Relaxed structures: P-3m1 PtTe2(0001) on P63/mmc Hf(0001)

4 cells of PtTe2(0001) on 7 of Hf(0001), with [2-1-10] along [5-4-10]; the film is strained by +4.2% and +4.2% in the plane and −5.9% along its normal. The learned potential PET-MAD placed the film on the substrate, for up to three pairs of terminations. DFT then relaxed up to 6 Å on each side of the interface, with the rest of the substrate held and the rest of the film rigid, and the same atoms of each slab alone.

The interface (35 Hf, 12 Pt and 24 Te atoms), relaxed in r2SCAN+rVV10:
71
Lattice="-1.5914 8.269 0 -6.3655 -5.5126 0 0 0 38.4" pbc="T T F"
Hf -6.369 -1.838 6.649
Hf -3.186 -1.838 6.649
Hf -4.778 0.919 6.649
Hf -1.595 0.919 6.649
Hf -6.369 3.675 6.649
Hf -3.186 3.675 6.649
Hf -1.595 6.431 6.649
Hf -6.366 -3.676 9.07
Hf -4.775 -0.92 9.07
Hf -1.592 -0.92 9.07
Hf -6.366 1.836 9.07
Hf -3.183 1.836 9.07
Hf -4.775 4.593 9.07
Hf -1.592 4.593 9.07
Hf -6.365 -1.837 11.633
Hf -3.183 -1.837 11.633
Hf -4.774 0.919 11.633
Hf -1.591 0.919 11.633
Hf -6.365 3.675 11.633
Hf -3.183 3.675 11.633
Hf -1.591 6.431 11.633
Hf -6.367 -3.655 14.119
Hf -1.604 -0.936 14.13
Hf -6.344 1.841 14.13
Hf -4.772 -0.914 14.172
Hf -3.202 1.901 14.224
Hf -4.722 4.591 14.235
Hf -1.629 4.558 14.22
Hf -1.59 0.804 16.519
Hf -6.478 3.711 16.538
Hf -1.493 6.468 16.533
Hf -6.339 -1.845 16.623
Hf -3.206 -1.824 16.631
Hf -4.776 0.878 16.619
Hf -3.195 3.661 16.841
Te -1.385 2.208 18.899
Te -5.338 2.788 18.895
Te -2.861 5.932 18.893
Te -4.791 -0.949 19.078
Pt -3.207 3.645 20.413
Pt -2.464 -0.599 20.532
Pt -5.653 -3.131 20.563
Pt -6.275 0.906 20.558
Te -0.031 -0.023 21.575
Te -3.784 1.32 21.772
Te -0.931 4.315 21.767
Te -4.927 5.289 21.791
Te -4.793 -0.947 24.15
Te -1.61 1.81 24.15
Te -5.589 3.188 24.15
Te -2.406 5.944 24.15
Pt -5.589 -3.245 25.425
Pt -2.407 -0.488 25.425
Pt -6.385 0.89 25.425
Pt -3.202 3.646 25.425
Te -3.997 1.348 26.701
Te -0.814 4.104 26.701
Te -4.793 5.482 26.701
Te -1.61 8.239 26.701
Te -4.801 -0.946 29.212
Te -1.618 1.81 29.212
Te -5.596 3.188 29.212
Te -2.413 5.944 29.212
Pt -5.596 -3.245 30.492
Pt -2.413 -0.489 30.492
Pt -6.392 0.889 30.492
Pt -3.209 3.646 30.492
Te -4.005 1.348 31.779
Te -0.822 4.104 31.779
Te -4.801 5.482 31.779
Te -1.618 8.239 31.779

The strained slab of P-3m1 PtTe2(0001) alone (12 Pt and 24 Te atoms), relaxed in r2SCAN+rVV10:
36
Lattice="-1.5914 8.269 0 -6.3655 -5.5126 0 0 0 25.92" pbc="T T F"
Te -4.808 -0.913 6.647
Te -1.625 1.844 6.646
Te -5.604 3.222 6.646
Te -2.421 5.979 6.648
Pt -5.605 -3.212 7.943
Pt -2.422 -0.454 7.943
Pt -6.4 0.923 7.943
Pt -3.218 3.679 7.943
Te -3.212 -2.738 9.219
Te -0.03 0.018 9.22
Te -4.008 1.396 9.22
Te -0.826 4.153 9.219
Te -4.814 -0.933 11.69
Te -1.631 1.823 11.69
Te -5.61 3.202 11.69
Te -2.427 5.958 11.69
Pt -5.61 -3.231 12.964
Pt -2.428 -0.474 12.964
Pt -6.406 0.904 12.964
Pt -3.223 3.66 12.964
Te -3.223 -2.773 14.24
Te -0.04 -0.016 14.24
Te -4.018 1.362 14.24
Te -0.835 4.118 14.24
Te -4.821 -0.933 16.751
Te -1.639 1.824 16.751
Te -5.617 3.202 16.751
Te -2.434 5.958 16.751
Pt -5.617 -3.231 18.031
Pt -2.434 -0.475 18.031
Pt -6.413 0.903 18.031
Pt -3.23 3.659 18.031
Te -3.23 -2.773 19.318
Te -0.048 -0.017 19.318
Te -4.026 1.361 19.318
Te -0.843 4.118 19.318
